Relaxed crystal structures

Sc5As2Se (Pnma), relaxed in r2SCAN:
{"group": "Pnma", "cell": {"a": 10.726, "b": 8.114, "c": 7.215}, "sites": [["Sc", "4c", 0.0025, 0.25, 0.0267], ["Sc", "4c", 0.2204, 0.25, 0.3414], ["Sc", "4c", 0.2936, 0.25, 0.85], ["Sc", "8d", 0.0704, 0.0542, 0.6914], ["As", "8d", 0.1729, 0.5078, 0.0664], ["Se", "4c", 0.4822, 0.25, 0.0852]]}

Cu3AsSe4 (I-42m), relaxed in HSEsol:
{"group": "I-42m", "cell": {"a": 5.525, "c": 10.908}, "sites": [["Cu", "2a", 0, 0, 0], ["Cu", "4d", 0, 0.5, 0.25], ["As", "2b", 0, 0, 0.5], ["Se", "8i", 0.2538, 0.2538, 0.1268]]}

Y5AsSe4 (Immm), relaxed in r2SCAN:
{"group": "Immm", "cell": {"a": 4.084, "b": 5.768, "c": 20.413}, "sites": [["Y", "2a", 0, 0, 0], ["Y", "4i", 0, 0, 0.2008], ["Y", "4i", 0, 0, 0.4032], ["As", "2d", 0.5, 0, 0.5], ["Se", "4j", 0.5, 0, 0.1009], ["Se", "4j", 0.5, 0, 0.3007]]}

Ni5AsSe2 (I4/mmm), relaxed in r2SCAN:
{"group": "I4/mmm", "cell": {"a": 3.648, "c": 17.972}, "sites": [["Ni", "2a", 0, 0, 0], ["Ni", "8g", 0, 0.5, 0.0938], ["As", "2b", 0, 0, 0.5], ["Se", "4e", 0, 0, 0.1737]]}

Sc5AsSe4 (I4/m), relaxed in r2SCAN:
{"group": "I4/m", "cell": {"a": 8.647, "c": 5.461}, "sites": [["As", "2a", 0, 0, 0], ["Sc", "2b", 0, 0, 0.5], ["Sc", "8h", 0.0978, 0.2901, 0], ["Se", "8h", 0.4026, 0.1982, 0]]}
